Relaxed crystal structures

InPb2Sn2 (I4/mmm), relaxed in r2SCAN+rVV10:
{"group": "I4/mmm", "cell": {"a": 3.367, "c": 24.858}, "sites": [["In", "2a", 0, 0, 0], ["Pb", "4e", 0, 0, 0.399], ["Sn", "4e", 0, 0, 0.203]]}

InPb2Sn2 (I4/mmm), relaxed in LDA:
{"group": "I4/mmm", "cell": {"a": 3.323, "c": 24.441}, "sites": [["In", "2a", 0, 0, 0], ["Pb", "4e", 0, 0, 0.3991], ["Sn", "4e", 0, 0, 0.2024]]}

LaPb2Sn2 (C2/m), relaxed in r2SCAN+rVV10:
{"group": "I2/m", "cell": {"a": 8.206, "b": 4.268, "c": 8.216, "beta": 91.37}, "sites": [["La", "2a", 0, 0, 0], ["Sn", "4i", 0.2004, 0, 0.3747], ["Pb", "4i", 0.606, 0, 0.18]]}

NaPb2Sn2 (C2/m), relaxed in r2SCAN+rVV10:
{"group": "I2/m", "cell": {"a": 7.676, "b": 4.48, "c": 8.325, "beta": 92.44}, "sites": [["Na", "2a", 0, 0, 0], ["Sn", "4i", 0.2055, 0, 0.3856], ["Pb", "4i", 0.5769, 0, 0.1905]]}

Li2PbSn2 (I4/mmm), relaxed in r2SCAN+rVV10:
{"group": "I4/mmm", "cell": {"a": 3.265, "c": 21.049}, "sites": [["Pb", "2a", 0, 0, 0], ["Li", "4e", 0, 0, 0.4039], ["Sn", "4e", 0, 0, 0.1924]]}

NaSn2Bi2 (R-3m), relaxed in r2SCAN+rVV10:
{"group": "R-3m", "cell": {"a": 4.325, "c": 29.333}, "sites": [["Na", "3a", 0, 0, 0], ["Sn", "6c", 0, 0, 0.2033], ["Bi", "6c", 0, 0, 0.4081]]}

LiSn2Sb2 (R-3m), relaxed in vdW-DF-cx:
{"group": "R-3m", "cell": {"a": 4.265, "c": 25.627}, "sites": [["Li", "3a", 0, 0, 0], ["Sn", "6c", 0, 0, 0.209], ["Sb", "6c", 0, 0, 0.3971]]}

NaSn2Sb2 (R-3m), relaxed in vdW-DF-cx:
{"group": "R-3m", "cell": {"a": 4.245, "c": 29.085}, "sites": [["Na", "3a", 0, 0, 0], ["Sn", "6c", 0, 0, 0.2051], ["Sb", "6c", 0, 0, 0.4087]]}
